Relaxed structures: Fm-3m Na2Se(110) on I4/mcm SrS2(112)

3 cells of Na2Se(110) on 2 of SrS2(112), with [1-1-2] along [1-10]; the film is strained by +4.6% and −1.2% in the plane and −0.8% along its normal. The learned potential PET-MAD placed the film on the substrate, for up to three pairs of terminations. DFT then relaxed up to 6 Å on each side of the interface, with the rest of the substrate held and the rest of the film rigid, and the same atoms of each slab alone.

The interface (48 Na, 56 S, 24 Se and 28 Sr atoms), relaxed in r2SCAN+rVV10:
156
Lattice="0 8.6307 0 -11.5234 0 0 0 0 50.4" pbc="T T F"
S -6.879 6.473 6.564
S -1.118 6.473 6.564
S -7.822 1.102 7.287
S -2.06 1.102 7.287
S -7.817 3.219 7.287
S -2.055 3.219 7.287
Sr -10.738 4.351 7.381
Sr -4.976 4.351 7.381
Sr -10.742 8.599 7.383
Sr -4.98 8.599 7.383
S -8.483 6.478 7.929
S -2.721 6.478 7.929
S -10.265 2.158 9.46
S -4.503 2.158 9.46
Sr -8.138 0.006 10.144
Sr -2.377 0.006 10.144
Sr -8.141 4.313 10.143
Sr -2.379 4.313 10.143
S -11.011 5.419 10.167
S -5.25 5.419 10.167
S -11.007 7.526 10.167
S -5.245 7.526 10.167
S -6.073 2.159 10.873
S -0.312 2.159 10.873
S -7.715 6.473 12.321
S -1.953 6.473 12.321
Sr -11.383 0 13.018
Sr -5.621 0 13.018
S -8.502 1.106 13.018
S -2.74 1.106 13.018
S -8.502 3.209 13.018
S -2.74 3.209 13.018
Sr -11.383 4.315 13.018
Sr -5.621 4.315 13.018
S -9.29 6.473 13.714
S -3.528 6.473 13.714
S -10.947 2.158 15.18
S -5.185 2.158 15.18
Sr -8.854 0 15.877
Sr -3.092 0 15.877
Sr -8.854 4.315 15.877
Sr -3.092 4.315 15.877
S -5.973 5.422 15.877
S -0.211 5.422 15.877
S -5.973 7.524 15.877
S -0.211 7.524 15.877
S -6.76 2.158 16.574
S -0.998 2.158 16.574
S -8.417 6.473 18.04
S -2.656 6.473 18.04
Sr -6.324 0 18.736
Sr -0.562 0 18.736
S -9.205 1.106 18.736
S -3.443 1.106 18.736
S -9.205 3.209 18.736
S -3.443 3.209 18.736
Sr -6.324 4.315 18.736
Sr -0.562 4.315 18.736
S -9.992 6.473 19.433
S -4.231 6.473 19.433
S -5.897 2.161 20.911
S -0.055 2.16 20.856
S -0.964 5.445 21.512
Sr -9.528 4.323 21.612
Sr -3.834 4.323 21.588
S -6.681 5.424 21.649
S -6.675 7.54 21.641
S -0.965 7.551 21.563
Sr -9.551 8.607 21.647
Sr -3.808 8.62 21.583
S -1.668 2.168 22.214
S -7.456 2.17 22.338
S -9.173 6.44 23.778
S -3.482 6.449 23.919
Sr -1.18 4.326 24.19
S -4.073 1.101 24.332
Sr -1.273 0.049 24.412
S -3.954 3.214 24.388
Sr -6.942 0.111 24.537
S -9.933 3.18 24.541
S -9.901 1.057 24.555
Sr -7.007 4.258 24.567
S -10.955 6.526 24.897
S -5.131 6.454 25.258
Se -6.217 2.235 26.996
Na -3.281 2.483 27.063
Na -10.064 8.328 27.134
Na -8.984 2.819 27.235
Na -4.427 8.272 27.192
Se -1.562 8.617 27.43
Se -8.869 5.643 27.621
Na -0.201 5.889 27.572
Na -6.177 5.185 27.768
Na -6.479 1.31 29.64
Se -1.558 4.237 29.57
Na -0.651 1.42 29.679
Na -2.448 7.149 29.718
Se -9.344 1.306 29.76
Na -10.074 4.191 29.82
Se -5.318 7.066 29.798
Na -8.239 7.173 29.826
Na -4.277 4.401 30.108
Na -8.317 2.781 32.129
Se -5.419 2.768 32.13
Na -2.521 2.752 32.13
Se -9.26 5.644 32.13
Na -6.362 5.629 32.13
Na -0.634 5.658 32.129
Na -10.203 8.506 32.13
Na -4.476 8.535 32.129
Se -1.577 8.521 32.13
Se -9.26 1.329 34.492
Na -6.362 1.314 34.491
Na -0.634 1.343 34.491
Na -10.203 4.191 34.491
Na -4.476 4.22 34.491
Se -1.577 4.206 34.492
Na -8.317 7.096 34.491
Se -5.419 7.083 34.492
Na -2.521 7.067 34.491
Na -8.317 2.781 36.852
Se -5.419 2.768 36.853
Na -2.521 2.752 36.853
Se -9.26 5.644 36.853
Na -6.362 5.629 36.853
Na -0.634 5.658 36.852
Na -10.203 8.506 36.853
Na -4.476 8.535 36.852
Se -1.577 8.521 36.853
Se -9.26 1.329 39.215
Na -6.362 1.314 39.215
Na -0.634 1.343 39.214
Na -10.203 4.191 39.215
Na -4.476 4.22 39.214
Se -1.577 4.206 39.215
Na -8.317 7.096 39.214
Se -5.419 7.083 39.215
Na -2.521 7.067 39.215
Na -8.313 2.772 41.553
Se -5.418 2.768 41.644
Na -2.522 2.759 41.553
Se -9.259 5.645 41.644
Na -6.363 5.635 41.553
Na -0.631 5.649 41.553
Na -10.204 8.512 41.553
Na -4.472 8.526 41.553
Se -1.577 8.522 41.644
Se -9.256 1.326 43.847
Se -1.574 4.203 43.847
Se -5.415 7.08 43.847
Na -6.433 1.146 43.852
Na -0.565 1.5 43.859
Na -10.274 4.023 43.852
Na -4.406 4.376 43.859
Na -2.592 6.9 43.852
Na -8.248 7.253 43.859

The strained slab of Fm-3m Na2Se(110) alone (48 Na and 24 Se atoms), relaxed in r2SCAN+rVV10:
72
Lattice="0 8.6307 0 -11.5234 0 0 0 0 30.24" pbc="T T F"
Na -4.411 0.057 6.933
Na -2.596 2.581 6.94
Se -5.42 2.76 6.946
Na -8.252 2.934 6.933
Na -6.438 5.457 6.94
Se -9.261 5.637 6.946
Na -0.57 5.811 6.933
Na -10.279 8.334 6.94
Se -1.579 8.514 6.946
Se -9.263 1.326 9.15
Se -1.581 4.203 9.15
Se -5.422 7.08 9.15
Na -6.367 1.316 9.239
Na -0.635 1.33 9.239
Na -10.209 4.193 9.239
Na -4.476 4.207 9.239
Na -8.317 7.084 9.239
Na -2.526 7.07 9.239
Na -2.525 2.749 11.578
Na -8.321 2.778 11.577
Se -5.423 2.764 11.578
Se -9.264 5.641 11.578
Na -6.367 5.625 11.578
Na -0.639 5.654 11.577
Na -10.208 8.502 11.578
Na -4.48 8.531 11.577
Se -1.582 8.518 11.578
Se -9.264 1.325 13.939
Na -6.367 1.31 13.939
Na -0.639 1.339 13.939
Na -10.208 4.187 13.939
Na -4.48 4.216 13.939
Se -1.582 4.202 13.939
Na -8.321 7.093 13.939
Se -5.423 7.079 13.939
Na -2.525 7.064 13.939
Na -2.525 2.749 16.301
Na -8.321 2.778 16.3
Se -5.423 2.764 16.301
Se -9.264 5.641 16.301
Na -6.367 5.625 16.301
Na -0.639 5.654 16.3
Na -10.208 8.502 16.301
Na -4.48 8.531 16.3
Se -1.582 8.518 16.301
Se -9.264 1.325 18.663
Na -6.367 1.31 18.663
Na -0.639 1.339 18.662
Na -10.208 4.187 18.663
Na -4.48 4.216 18.662
Se -1.582 4.202 18.663
Na -8.321 7.093 18.662
Se -5.423 7.079 18.663
Na -2.525 7.064 18.663
Na -8.318 2.769 21.001
Na -2.526 2.755 21
Na -6.367 5.632 21
Na -0.635 5.645 21.001
Na -10.209 8.509 21
Na -4.476 8.522 21.001
Se -5.423 2.764 21.091
Se -9.264 5.641 21.091
Se -1.581 8.518 21.091
Na -6.438 1.143 23.3
Se -9.261 1.323 23.295
Na -0.57 1.496 23.307
Na -10.279 4.02 23.3
Se -1.579 4.2 23.295
Na -4.411 4.373 23.307
Na -2.596 6.897 23.3
Se -5.42 7.077 23.295
Na -8.252 7.25 23.307
